Relaxed point defects in SrSn2Se5 (Pbam)

Each is one defect in a periodic cell, named by the atoms that it adds and removes. Nearby atoms may have rearranged, and its site needn't be the most stable one. Unless it was free, the lattice is the bulk crystal's, which may come from another functional.

One interstitial Sn atom (Se40Sn17Sr8, charge +4), loosely relaxed in r2SCAN+rVV10:
65
Lattice="10.0131 0 7.84 -10.0131 0 7.84 0 -11.4195 7.84" pbc="T T T"
Se -0.134 -0.235 2.345
Sn 0.839 -2.168 3.78
Se 3.496 -1.241 3.985
Sn 0.04 -5.7 5.948
Se -3.578 -2.179 5.898
Se 1.089 -3.179 6.119
Sn 5.694 -0.306 6.097
Se 3.56 -0.514 7.59
Sr 1.104 -9.496 7.692
Se 1.853 -6.377 7.791
Se -1.771 -5.096 7.825
Sr -6.066 -3.736 7.755
Sr 3.851 -3.674 7.841
Se -6.899 -0.721 7.828
Sr -1.293 -1.998 8.041
Se -1.048 -8.176 9.634
Sn 0.077 -5.675 9.65
Se -8.552 -3.577 9.627
Se 1.278 -3.256 9.613
Se 6.297 -2.381 9.63
Se -3.892 -2.466 9.743
Sn -5.11 -0.132 9.688
Se -4.942 -5.861 9.907
Se 5.12 -5.724 9.98
Se 3.267 -9.214 10.066
Sn -6.133 -7.431 11.682
Se -8.678 -7.002 11.716
Se 1.376 -6.816 11.745
Se -1.316 -4.445 11.656
Se 8.733 -4.43 11.686
Sn -3.869 -4.259 11.668
Sn 6.201 -3.896 11.748
Sn 1.114 -1.643 11.715
Se 3.679 -1.244 11.72
Se -3.662 -10.086 11.814
Sn -1.149 -9.654 11.76
Sn 3.909 -6.985 11.855
Sn 2.502 -10.347 12.263
Se -5.207 -5.638 13.42
Se 0.361 -11.051 13.513
Se -0.108 -0.082 13.465
Se 5.271 -5.6 13.552
Se 1.352 -3.328 13.743
Sn -5.097 -11.398 13.81
Se -6.278 -9.016 13.848
Se 3.733 -8.773 13.835
Se 8.777 -8.078 13.78
Se -1.305 -7.948 13.75
Sn -0.004 -5.617 13.772
Se -3.526 -2.689 13.862
Sr -3.812 -7.606 15.491
Se 1.812 -6.308 15.609
Sr 6.357 -7.751 15.723
Se -1.8 -5.064 15.678
Sr -0.975 -2.1 15.688
Se 7.151 -10.754 15.816
Se -3.343 -10.7 15.767
Sr 1.079 -9.223 15.888
Se 3.785 -9.115 17.492
Sn -0.009 -5.804 17.501
Sn 5.153 -11.39 17.593
Se -1.426 -8.071 17.558
Se 0.003 -11.378 17.831
Sn -1.121 -9.749 19.591
Se -3.733 -10.265 19.661

One interstitial Sn atom (Se40Sn17Sr8, charge +2), loosely relaxed in r2SCAN+rVV10:
65
Lattice="10.0131 0 7.84 -10.0131 0 7.84 0 -11.4195 7.84" pbc="T T T"
Se -0.167 -0.187 2.142
Sn 0.747 -2.022 3.918
Se 3.342 -0.901 3.918
Se -0.163 -0.187 5.697
Sn 0.106 -5.728 5.995
Se -3.726 -2.323 5.98
Sn 5.054 -0.018 5.977
Se 1.352 -3.386 6.055
Sr 1.147 -9.482 7.758
Sr -6.093 -3.747 7.794
Se 3.22 -0.663 7.81
Se 1.874 -6.41 7.866
Se -1.74 -5.108 7.853
Sr 3.92 -3.747 7.882
Sr -1.216 -2.06 7.944
Se -6.795 -0.663 7.869
Se -8.66 -3.386 9.622
Se 3.706 -9.001 9.746
Se -1.049 -8.16 9.707
Sn 0.081 -5.696 9.703
Se 1.294 -3.296 9.664
Se 6.286 -2.324 9.697
Sn -4.961 -0.017 9.699
Se -3.842 -2.411 9.751
Se -4.955 -5.752 9.995
Se 5.289 -5.712 9.969
Se -0.045 -0.037 10.017
Se -3.673 -10.108 11.759
Sn 2.015 -9.94 11.758
Sn -1.122 -9.832 11.76
Sn -6.062 -7.4 11.757
Sn 4.11 -7.149 11.758
Se -8.601 -6.943 11.759
Se 1.596 -6.641 11.76
Se -1.303 -4.469 11.76
Se 8.774 -4.37 11.76
Sn -3.858 -4.132 11.759
Sn 6.23 -3.937 11.76
Sn 1.095 -1.682 11.759
Se 3.642 -1.216 11.76
Se -4.954 -5.755 13.521
Se 5.289 -5.715 13.549
Se -0.046 -0.037 13.501
Sn -5.03 -11.391 13.803
Se 3.706 -9.004 13.77
Se -1.051 -8.161 13.813
Se 8.793 -8.075 13.8
Sn 0.08 -5.697 13.818
Se -3.842 -2.414 13.767
Se -6.251 -9.027 13.852
Se 1.292 -3.297 13.855
Sr -3.67 -7.72 15.56
Sr -1.217 -2.06 15.574
Se -3.19 -10.769 15.685
Se 6.824 -10.768 15.673
Se 1.874 -6.41 15.654
Se -1.742 -5.109 15.666
Sr 1.148 -9.482 15.76
Sr 6.346 -7.719 15.801
Se 3.764 -9.027 17.505
Sn 0.106 -5.729 17.523
Sn 4.985 -11.392 17.556
Se -1.22 -8.073 17.558
Se -3.679 -10.146 19.599
Sn -1.091 -9.761 19.599

One interstitial Sn atom (Se40Sn17Sr8, charge +3, atomic moments summing to 0.7 μB), loosely relaxed in r2SCAN+rVV10:
65
Lattice="10.0131 0 7.84 -10.0131 0 7.84 0 -11.4195 7.84" pbc="T T T"
Se -0.009 -0.061 2.19
Sn 0.817 -2.051 3.913
Se 3.414 -1.006 3.912
Se 0.015 -0.037 5.651
Sn 0.062 -5.743 5.993
Se -3.683 -2.306 5.97
Sn 5.117 -0.053 5.994
Se 1.297 -3.373 6.079
Sr 1.162 -9.443 7.719
Sr -6.092 -3.735 7.799
Se 3.231 -0.645 7.783
Se 1.86 -6.387 7.856
Se -1.762 -5.088 7.851
Sr 3.913 -3.722 7.875
Sr -1.172 -2.03 7.93
Se -6.778 -0.65 7.897
Se -8.692 -3.397 9.61
Se -1.077 -8.144 9.693
Sn 0.063 -5.689 9.694
Se 1.309 -3.314 9.689
Se -3.797 -2.44 9.734
Se 6.335 -2.301 9.708
Sn -4.882 -0.054 9.673
Se 3.673 -9.036 9.79
Se -4.98 -5.743 9.998
Se 5.214 -5.687 9.971
Se -0.014 -0.025 10.021
Se -3.703 -10.111 11.756
Sn 2.115 -10.115 11.759
Sn -1.196 -9.763 11.763
Sn -6.092 -7.391 11.752
Sn 4.038 -7.131 11.761
Se -8.631 -6.949 11.757
Se 1.49 -6.826 11.766
Se -1.307 -4.48 11.759
Se 8.748 -4.397 11.759
Sn -3.864 -4.148 11.765
Sn 6.206 -3.939 11.759
Sn 1.111 -1.678 11.762
Se 3.664 -1.243 11.756
Se -5.007 -5.735 13.52
Se 5.242 -5.712 13.55
Se -0.024 -0.036 13.503
Se 3.662 -9.043 13.727
Sn -5.03 -11.402 13.804
Se -6.243 -9.03 13.845
Se -1.106 -8.131 13.825
Se 8.764 -8.089 13.805
Sn 0.042 -5.686 13.828
Se 1.318 -3.326 13.825
Se -3.796 -2.436 13.786
Sr -3.711 -7.69 15.562
Sr -1.163 -2.038 15.596
Se 6.845 -10.752 15.689
Se -3.163 -10.745 15.655
Se 1.848 -6.383 15.661
Se -1.776 -5.082 15.673
Sr 1.148 -9.43 15.801
Sr 6.328 -7.699 15.803
Sn 4.986 -11.402 17.546
Se 3.773 -9.027 17.501
Sn 0.05 -5.746 17.527
Se -1.269 -8.083 17.561
Se -3.68 -10.172 19.598
Sn -1.085 -9.767 19.602

One interstitial Sn atom (Se40Sn17Sr8, charge +1, atomic moments summing to 0.7 μB), loosely relaxed in r2SCAN+rVV10:
65
Lattice="10.0131 0 7.84 -10.0131 0 7.84 0 -11.4195 7.84" pbc="T T T"
Se -0.186 -0.165 2.13
Sn 0.759 -2.016 3.919
Se 3.331 -0.907 3.919
Se -0.183 -0.165 5.71
Sn 0.123 -5.722 6.013
Se -3.737 -2.332 5.981
Sn 5.039 -0.021 5.979
Se 1.332 -3.373 6.103
Sr 1.143 -9.501 7.774
Sr -6.1 -3.766 7.8
Se 3.218 -0.676 7.828
Se 1.88 -6.441 7.876
Se -1.746 -5.106 7.853
Sr 3.914 -3.766 7.876
Sr -1.23 -2.053 7.938
Se -6.796 -0.676 7.851
Se -8.682 -3.371 9.573
Se 1.283 -3.288 9.638
Se -1.047 -8.146 9.707
Sn 0.084 -5.69 9.7
Se -3.852 -2.42 9.748
Se 6.276 -2.333 9.698
Sn -4.975 -0.021 9.699
Se 3.697 -8.997 9.75
Se -4.938 -5.764 9.998
Se 5.306 -5.716 9.964
Se -0.054 -0.038 10.017
Se -3.673 -10.102 11.759
Sn 2.01 -9.931 11.76
Sn -1.119 -9.822 11.761
Sn -6.053 -7.414 11.757
Sn 4.116 -7.149 11.758
Se -8.576 -6.899 11.758
Se 1.608 -6.608 11.761
Se -1.311 -4.472 11.76
Se 8.786 -4.377 11.76
Sn -3.853 -4.13 11.759
Sn 6.247 -3.943 11.761
Sn 1.082 -1.696 11.757
Se 3.624 -1.184 11.76
Se -4.936 -5.767 13.518
Se -0.053 -0.038 13.5
Se 5.305 -5.717 13.554
Sn -5.032 -11.391 13.8
Se 3.698 -8.998 13.768
Se -1.047 -8.146 13.813
Se 8.827 -8.073 13.81
Sn 0.084 -5.689 13.822
Se -3.851 -2.421 13.768
Se -6.254 -9.024 13.865
Se 1.282 -3.287 13.879
Sr -3.653 -7.726 15.567
Se 1.881 -6.441 15.645
Sr -1.23 -2.052 15.579
Se -3.196 -10.776 15.679
Se 6.818 -10.776 15.679
Sr 1.145 -9.5 15.744
Se -1.748 -5.105 15.665
Sr 6.36 -7.725 15.792
Se 3.761 -9.024 17.492
Se -1.185 -8.072 17.548
Sn 0.122 -5.721 17.505
Sn 4.982 -11.392 17.559
Se -3.661 -10.165 19.599
Sn -1.093 -9.753 19.599

Se in place of one Sr atom (Se41Sn16Sr7, charge +2), loosely relaxed in r2SCAN+rVV10:
64
Lattice="10.0131 0 7.84 -10.0131 0 7.84 0 -11.4195 7.84" pbc="T T T"
Sn 1.042 -1.59 3.872
Se 3.634 -1.318 3.924
Se -0.141 -0.123 5.672
Sn -0.153 -5.768 5.853
Se 1.248 -3.475 5.977
Se -3.682 -2.563 6.046
Sn -4.851 -0.274 6.008
Se 1.852 -6.537 7.841
Se -1.805 -5.152 7.839
Sr -6.329 -3.686 7.84
Sr 3.875 -3.664 7.837
Sr -1.074 -2.123 7.838
Se -6.736 -0.632 7.843
Se 3.127 -0.646 7.839
Se -3.68 -2.564 9.631
Se 4.048 -9.062 9.695
Se 1.249 -3.475 9.698
Se -8.886 -3.253 9.683
Se 6.308 -2.279 9.727
Sn -4.848 -0.275 9.674
Sn -0.153 -5.765 9.824
Se -1.644 -7.949 9.891
Se 0.266 -11.115 9.994
Se 5.031 -5.756 9.964
Se -5.177 -5.552 10.02
Se -0.15 -0.129 10.014
Sn -1.107 -9.733 11.738
Sn -6.201 -7.196 11.723
Se 1.271 -7.027 11.739
Se 8.599 -4.428 11.715
Sn 6.057 -4.025 11.69
Sn 3.808 -7.195 11.799
Se -8.738 -7.027 11.781
Se -1.413 -4.426 11.805
Sn -3.955 -4.025 11.828
Sn 1.047 -1.593 11.807
Se 3.638 -1.32 11.752
Se -3.751 -10.186 11.897
Se 4.839 -5.554 13.501
Se 8.375 -7.954 13.64
Se -4.975 -5.759 13.556
Se 3.69 -9.011 13.74
Sn 4.914 -11.397 13.784
Se -5.967 -9.062 13.83
Sn -0.079 -5.685 13.822
Se 1.128 -3.257 13.835
Se -3.707 -2.279 13.79
Se -1.134 -8.173 13.882
Se -3.115 -10.837 15.68
Se 6.707 -10.692 15.677
Sr 1.173 -9.498 15.684
Se -7.665 -8.89 15.682
Sr -3.629 -7.7 15.682
Sr 6.004 -7.639 15.682
Se 1.744 -6.324 15.68
Se -1.844 -4.958 15.682
Sr -1.106 -1.733 15.678
Se -1.133 -8.171 17.482
Sn -0.076 -5.683 17.539
Sn 4.916 -11.398 17.572
Se 3.691 -9.011 17.623
Se -3.749 -10.184 19.464
Sn -1.104 -9.73 19.627
Se 0.273 -11.115 21.364

Se in place of one Sr atom (Se41Sn16Sr7, charge +4), loosely relaxed in r2SCAN+rVV10:
64
Lattice="10.0131 0 7.84 -10.0131 0 7.84 0 -11.4195 7.84" pbc="T T T"
Sn 1.083 -1.697 3.957
Se 3.641 -1.328 3.953
Se 0.057 -0.214 5.891
Sn -0.133 -5.667 5.983
Se -3.738 -2.432 6.012
Sn -5.039 -0.176 6.008
Se 1.296 -3.45 6.068
Se -1.114 -8.148 6.616
Se 2.072 -6.344 7.713
Sr -6.347 -3.641 7.833
Sr 4.044 -3.597 7.836
Se -6.919 -0.619 7.843
Se 3.192 -0.595 7.834
Se 2.243 -8.73 7.886
Se -1.899 -4.984 7.887
Sr -1.21 -2.104 7.85
Se -0.702 -8.252 8.913
Sn -0.019 -5.647 9.644
Se 3.855 -9.01 9.692
Se 1.348 -3.407 9.67
Se -8.923 -3.259 9.708
Se -3.734 -2.446 9.664
Sn -5.038 -0.2 9.67
Se 6.353 -2.293 9.757
Se 0.055 -0.203 9.794
Se 4.999 -5.739 10.032
Se -5.206 -5.56 9.975
Se 0.157 -11.159 10.172
Sn -6.283 -7.142 11.717
Se 1.173 -7.011 11.687
Se -1.465 -4.654 11.682
Se 3.631 -1.306 11.748
Se -3.733 -10.12 11.84
Sn 3.728 -7.131 11.846
Se -8.84 -6.994 11.804
Se 8.527 -4.605 11.802
Sn -3.973 -4.003 11.765
Sn 6.011 -3.993 11.756
Sn 1.064 -1.659 11.766
Sn -1.169 -10.118 12.11
Se -4.982 -5.718 13.503
Se 4.848 -5.571 13.57
Se 3.701 -9.017 13.697
Sn 4.988 -11.405 13.793
Se -6.13 -9.009 13.847
Se -1.226 -8.176 13.84
Sn -0.101 -5.671 13.788
Se 1.073 -3.255 13.828
Se -3.629 -2.275 13.751
Se -3.266 -10.801 15.685
Se 6.748 -10.679 15.693
Sr 1.216 -9.376 15.688
Sr -3.751 -7.7 15.677
Sr 5.993 -7.633 15.733
Se 1.726 -6.293 15.662
Se -1.875 -5.054 15.688
Sr -1.128 -1.755 15.689
Se -1.254 -8.145 17.541
Sn 4.971 -11.407 17.576
Sn -0.067 -5.675 17.561
Se 3.69 -9.024 17.688
Sn -1.18 -10.107 19.232
Se -3.754 -10.128 19.502
Se 0.14 -11.093 21.195

Se in place of one Sr atom (Se41Sn16Sr7, charge +1, atomic moments summing to 0.7 μB), relaxed in r2SCAN+rVV10:
64
Lattice="10.0131 0 7.84 -10.0131 0 7.84 0 -11.4195 7.84" pbc="T T T"
Sn 1.048 -1.6 3.879
Se 3.631 -1.307 3.941
Se -0.142 -0.125 5.664
Sn -0.16 -5.75 5.872
Se 1.24 -3.459 5.983
Se -3.695 -2.517 6.017
Sn -4.881 -0.219 5.984
Se 1.823 -6.493 7.843
Se -1.836 -5.112 7.842
Sr -6.303 -3.678 7.839
Sr 3.872 -3.674 7.838
Sr -1.096 -2.105 7.839
Se 3.154 -0.661 7.838
Se -6.744 -0.623 7.84
Se 1.241 -3.46 9.695
Se -8.865 -3.276 9.696
Se -3.696 -2.516 9.661
Se 6.304 -2.296 9.71
Sn -4.882 -0.218 9.697
Se 3.952 -9.059 9.757
Sn -0.162 -5.748 9.816
Se -1.593 -7.957 9.852
Se 0.264 -11.154 9.98
Se 5.014 -5.741 9.959
Se -5.144 -5.57 10.009
Se -0.144 -0.128 10.016
Sn -1.097 -9.745 11.707
Sn -6.168 -7.239 11.701
Se 1.299 -6.996 11.738
Se 8.597 -4.442 11.705
Sn 6.052 -4.025 11.686
Se 3.634 -1.307 11.736
Se -3.712 -10.188 11.843
Sn 3.847 -7.241 11.818
Se -8.715 -6.994 11.784
Se -1.416 -4.439 11.82
Sn -3.961 -4.025 11.831
Sn 1.051 -1.602 11.798
Se 4.872 -5.571 13.509
Se -4.995 -5.743 13.559
Se 8.426 -7.961 13.677
Sn 4.94 -11.392 13.79
Se -6.061 -9.058 13.764
Se 3.7 -9.014 13.81
Sn -0.059 -5.712 13.836
Se 1.149 -3.28 13.822
Se -3.71 -2.297 13.808
Se -1.159 -8.179 13.86
Se -3.143 -10.82 15.68
Se 6.733 -10.705 15.678
Sr 1.151 -9.508 15.682
Se -7.731 -8.826 15.678
Sr -3.682 -7.713 15.682
Sr 6.028 -7.651 15.68
Se 1.785 -6.35 15.682
Se -1.844 -4.984 15.681
Sr -1.104 -1.77 15.679
Se -1.158 -8.177 17.506
Sn -0.058 -5.709 17.527
Sn 4.94 -11.391 17.564
Se 3.701 -9.013 17.55
Se -3.71 -10.187 19.517
Sn -1.093 -9.745 19.658
Se 0.27 -11.157 21.38

Sr in place of one Se atom (Se39Sn16Sr9, charge +2), loosely relaxed in r2SCAN+rVV10:
64
Lattice="10.0131 0 7.84 -10.0131 0 7.84 0 -11.4195 7.84" pbc="T T T"
Sn 1.053 -1.776 3.922
Se 3.367 -0.632 3.921
Sn -0.105 -5.672 5.917
Se -3.791 -2.3 5.917
Se 1.194 -3.307 6.015
Sr 1.26 -9.394 7.672
Se 1.69 -6.272 7.807
Se -1.98 -4.973 7.782
Sr -6.21 -3.719 7.778
Se -6.884 -0.651 7.817
Sr 3.801 -3.719 7.907
Sr -1.288 -1.917 7.858
Se 3.13 -0.652 7.867
Se 4.023 -8.876 9.634
Sn -0.206 -5.479 9.561
Se -3.99 -2.403 9.642
Se -8.82 -3.311 9.672
Se 1.215 -3.294 9.746
Se 6.217 -2.294 9.768
Se -0.541 -8.073 9.91
Se -0.005 -11.37 9.996
Se -5.07 -5.682 10.003
Se 4.949 -5.704 9.952
Se -3.784 -9.957 11.766
Sn -1.319 -9.919 11.758
Sr 1.932 -9.241 11.754
Sn 5.616 -7.776 11.75
Sn -6.182 -7.298 11.758
Se -8.737 -6.939 11.758
Se -1.458 -4.421 11.76
Se 8.531 -4.445 11.76
Sn 5.922 -4.064 11.758
Sn -4.032 -3.978 11.761
Sn 1.026 -1.557 11.762
Se 3.579 -1.225 11.761
Se -0.009 -11.37 13.525
Se -5.083 -5.677 13.514
Se 4.89 -5.702 13.527
Se -0.514 -8.069 13.592
Sn -5.084 -11.415 13.809
Se -6.252 -8.987 13.799
Se 8.642 -8.058 13.832
Se 1.21 -3.278 13.791
Sn 4.982 -11.345 13.925
Se 4.022 -8.882 13.879
Se -3.988 -2.403 13.882
Sn -0.192 -5.474 13.958
Sr -3.791 -7.648 15.528
Se -3.197 -10.719 15.591
Se 1.694 -6.274 15.72
Se -1.979 -4.978 15.725
Sr -1.291 -1.919 15.668
Se 6.817 -10.717 15.771
Sr 1.268 -9.396 15.842
Sr 6.216 -7.643 15.808
Sn -5.032 -11.341 17.439
Se -1.371 -8.063 17.517
Sn 4.928 -11.407 17.554
Se 3.766 -8.981 17.555
Sn -0.113 -5.676 17.599
Se -0.034 -11.354 17.831
Se -3.357 -11.035 19.6
Sn -1.157 -9.696 19.597
Se -0.045 -11.356 21.368

Sr in place of one Se atom (Se39Sn16Sr9, charge +4), loosely relaxed in r2SCAN+rVV10:
64
Lattice="10.0131 0 7.84 -10.0131 0 7.84 0 -11.4195 7.84" pbc="T T T"
Sr -1.819 -1.397 3.598
Sn 1.491 -1.842 4.167
Se -3.669 -2.36 5.874
Sn 0.048 -5.854 6.023
Se 1.239 -3.39 6.139
Sr 1.404 -9.388 7.684
Sr 3.965 -3.709 7.695
Se 1.933 -6.358 7.845
Sr -6.229 -3.597 7.849
Se -6.694 -0.564 7.792
Se 3.178 -0.643 7.775
Sr -1.119 -1.996 7.898
Se -1.647 -5.19 8.026
Se -0.898 -10.049 9.572
Se 6.189 -2.426 9.598
Se -3.687 -2.341 9.598
Se 3.747 -9.115 9.692
Sn 0.325 -5.397 9.721
Se 1.479 -3.127 9.663
Se -9.258 -2.773 9.771
Se -5.049 -5.599 9.921
Se 4.831 -5.702 10.006
Se -6.158 -1.287 11.634
Sn 3.796 -7.454 11.714
Sn -6.062 -7.26 11.731
Se 1.183 -6.99 11.676
Se -8.627 -6.8 11.712
Se -1.305 -4.455 11.726
Sn -3.851 -4.013 11.655
Se 3.72 -1.187 11.737
Se -3.465 -10.267 11.767
Sn 5.923 -4.171 11.795
Sn 1.156 -1.512 11.759
Se 8.502 -4.601 11.875
Sn -0.867 -9.395 11.961
Se 0.178 -11.396 13.322
Se -4.813 -5.722 13.443
Se 4.746 -5.715 13.53
Sn 4.982 -11.407 13.728
Sn -4.982 -11.285 13.721
Se 3.644 -9.067 13.749
Se -3.741 -2.361 13.691
Se -6.191 -8.92 13.754
Se 1.277 -3.234 13.788
Se 8.765 -8.126 13.896
Sn -0.056 -5.536 13.863
Se -1.229 -7.971 14.024
Sr -1.269 -1.852 15.344
Se -3.078 -10.697 15.528
Se 6.744 -10.711 15.562
Sr 6.12 -7.656 15.608
Sr -3.921 -7.676 15.743
Se -1.889 -4.923 15.698
Sr 1.247 -9.322 15.8
Se 1.727 -6.146 15.781
Sn -4.784 -11.336 17.422
Sn 4.956 -11.383 17.473
Se 3.858 -8.954 17.535
Se -1.261 -8.04 17.518
Sn -0.158 -5.621 17.59
Se -0.016 -11.372 17.819
Se -3.642 -10.095 19.56
Sn -1.096 -9.689 19.572
Se 0.102 -11.27 21.314

Sr in place of one Se atom (Se39Sn16Sr9, charge -2), relaxed in r2SCAN+rVV10:
64
Lattice="10.0131 0 7.84 -10.0131 0 7.84 0 -11.4195 7.84" pbc="T T T"
Se -0.104 -0.159 2.038
Sn 0.801 -2.052 3.858
Se 3.33 -0.857 3.895
Se -3.828 -2.306 5.938
Sn -5.205 -0.002 5.969
Sn 0.151 -5.648 6.18
Se 1.232 -3.219 6.296
Sr 1.161 -9.493 7.733
Se 2.041 -6.484 7.782
Sr -6.102 -3.813 7.817
Sr 3.946 -3.718 7.796
Se -6.92 -0.753 7.838
Se 3.164 -0.678 7.8
Sr -1.356 -1.986 7.857
Se -1.627 -5.133 8.078
Se 1.276 -3.005 9.312
Se -8.779 -3.333 9.372
Se 3.715 -8.924 9.621
Se -3.909 -2.344 9.707
Se 6.287 -2.254 9.746
Se -0.793 -8.175 9.883
Sn 0.443 -5.554 9.874
Se -4.881 -5.735 10.007
Se 5.046 -5.602 9.998
Sn -1.389 -10.033 11.573
Sn 6.182 -3.974 11.749
Sn 0.893 -1.799 11.672
Se 3.484 -1.086 11.722
Se -3.845 -10.035 11.789
Sr 1.774 -9.614 11.782
Sn -6.076 -7.33 11.77
Sn 3.456 -6.755 11.802
Se -8.548 -6.611 11.796
Se -1.343 -4.371 11.816
Se 8.729 -4.427 11.826
Sn -3.858 -3.999 11.767
Se -0.193 -11.41 13.497
Se -4.833 -5.77 13.532
Se 5.206 -5.722 13.523
Se -0.109 -0.06 13.518
Se -0.582 -8.175 13.564
Sn 4.904 -11.271 13.798
Se -6.296 -8.973 13.848
Se 8.904 -8.052 13.822
Se -3.926 -2.275 13.757
Sn -0.079 -5.617 13.913
Se 1.323 -3.392 13.882
Se 3.726 -8.897 13.961
Sr -1.297 -2.032 15.548
Se -3.32 -10.751 15.639
Se 6.753 -10.758 15.696
Se 1.827 -6.492 15.666
Se -1.892 -5.085 15.707
Sr 1.155 -9.504 15.824
Sr -3.814 -7.715 15.773
Sr 6.417 -7.692 15.753
Sn 4.878 -11.373 17.54
Sn -5.132 -11.348 17.546
Se 3.738 -8.932 17.507
Sn 0.077 -5.674 17.51
Se -1.201 -8.017 17.598
Se -0.225 -11.406 17.801
Se -3.732 -10.052 19.598
Sn -1.178 -9.783 19.628

Sr in place of one Se atom (Se39Sn16Sr9, charge -1, atomic moments summing to 0.7 μB), loosely relaxed in r2SCAN+rVV10:
64
Lattice="10.0131 0 7.84 -10.0131 0 7.84 0 -11.4195 7.84" pbc="T T T"
Se -0.122 -0.052 2.079
Sn 0.811 -2.003 3.899
Se 3.374 -0.91 3.917
Se -0.155 -0.015 5.727
Se -3.82 -2.289 5.944
Sn 0.085 -5.67 6.027
Se 1.204 -3.279 6.27
Sr 1.186 -9.504 7.716
Se 1.887 -6.467 7.816
Se -1.839 -5.065 7.838
Sr 3.919 -3.748 7.796
Se 3.151 -0.711 7.829
Sr -6.085 -3.786 7.853
Sr -1.34 -1.961 7.853
Se -6.887 -0.731 7.867
Se -8.795 -3.289 9.392
Se 1.251 -3.175 9.433
Se 3.743 -8.905 9.621
Sn 0.039 -5.543 9.593
Se -3.88 -2.334 9.722
Se 6.26 -2.269 9.74
Se -0.644 -8.132 9.892
Se -4.839 -5.76 10.007
Se 5.037 -5.611 10.007
Se -0.169 -0.021 9.973
Sn -1.364 -9.96 11.714
Sn 0.917 -1.779 11.726
Se 3.477 -1.079 11.742
Se -3.833 -10.035 11.787
Sr 1.808 -9.654 11.775
Sn -6.042 -7.339 11.773
Sn 3.444 -6.767 11.81
Se -8.534 -6.676 11.767
Se -1.294 -4.46 11.769
Se 8.702 -4.412 11.764
Sn -3.837 -4.01 11.757
Sn 6.149 -3.961 11.756
Se -4.821 -5.772 13.525
Se 5.159 -5.695 13.526
Se -0.137 -0.046 13.523
Se -0.496 -8.165 13.578
Sn -5.18 -11.392 13.826
Sn 4.92 -11.324 13.809
Se 8.87 -8.07 13.823
Se -3.883 -2.317 13.775
Se -6.282 -8.94 13.87
Se 3.758 -8.913 13.947
Sn 0.023 -5.59 13.925
Se 1.302 -3.288 13.973
Sr -1.299 -1.994 15.615
Se 6.749 -10.754 15.716
Se -3.295 -10.731 15.65
Sr 6.311 -7.714 15.668
Se 1.869 -6.476 15.696
Se -1.841 -5.087 15.669
Sr 1.198 -9.507 15.834
Sr -3.805 -7.696 15.79
Sn 4.872 -11.389 17.546
Se 3.758 -8.941 17.51
Sn 0.082 -5.666 17.504
Sn -5.098 -11.335 17.56
Se -1.183 -8.041 17.55
Se -3.712 -10.088 19.606
Sn -1.16 -9.777 19.6

Sr in place of one Sn atom (Se40Sn15Sr9, charge -2), relaxed in r2SCAN+rVV10:
64
Lattice="10.0131 0 7.84 -10.0131 0 7.84 0 -11.4195 7.84" pbc="T T T"
Se -0.039 -0.048 2.162
Sn 1.062 -1.713 3.916
Se 3.577 -1.168 3.919
Se -0.039 -0.05 5.672
Se -3.744 -2.282 5.894
Sn 0.028 -5.698 5.991
Se 1.276 -3.325 6.017
Se -6.866 -0.79 7.713
Sr 1.132 -9.49 7.791
Se 1.822 -6.393 7.844
Sr -6.121 -3.746 7.773
Sr -1.254 -2.014 7.832
Se -1.738 -5.096 7.911
Sr 3.892 -3.747 7.905
Se 3.148 -0.79 7.968
Se 3.712 -9.12 9.369
Se 1.207 -3.27 9.648
Se -1.175 -8.114 9.707
Se -8.736 -3.326 9.658
Se -3.839 -2.354 9.693
Sn 0.086 -5.721 9.798
Se 5.24 -5.608 9.836
Se 6.27 -2.282 9.784
Se -5.011 -5.703 10.004
Se -0.119 -0.025 10.017
Se -3.659 -10.061 11.759
Sn -1.095 -9.771 11.758
Sr 4.448 -7.682 11.758
Sn -6.094 -7.389 11.757
Se -8.637 -6.901 11.758
Se 1.582 -6.603 11.758
Se -1.416 -4.441 11.758
Se 8.688 -4.448 11.758
Sn 6.125 -4.083 11.76
Sn -3.945 -4.018 11.76
Sn 1.033 -1.684 11.758
Se 3.569 -1.153 11.759
Se -5.013 -5.705 13.512
Se -0.118 -0.026 13.501
Sn 0.087 -5.721 13.719
Se 5.237 -5.608 13.682
Sn -5.033 -11.385 13.779
Se -6.266 -8.995 13.83
Se -1.175 -8.115 13.809
Se 8.744 -8.079 13.817
Se -3.84 -2.353 13.827
Sn 4.864 -11.407 13.924
Se 1.207 -3.27 13.869
Se 3.71 -9.119 14.147
Sr -3.804 -7.706 15.614
Se -1.738 -5.097 15.605
Se -3.217 -10.784 15.671
Se 6.796 -10.784 15.686
Sr 1.131 -9.491 15.725
Sr 6.208 -7.706 15.744
Se 1.824 -6.393 15.672
Sr -1.254 -2.015 15.685
Sn -5.148 -11.41 17.436
Se 3.747 -8.997 17.526
Se -1.269 -8.079 17.541
Sn 0.029 -5.701 17.524
Sn 4.982 -11.386 17.58
Se -3.728 -10.282 19.6
Sn -1.203 -9.746 19.6
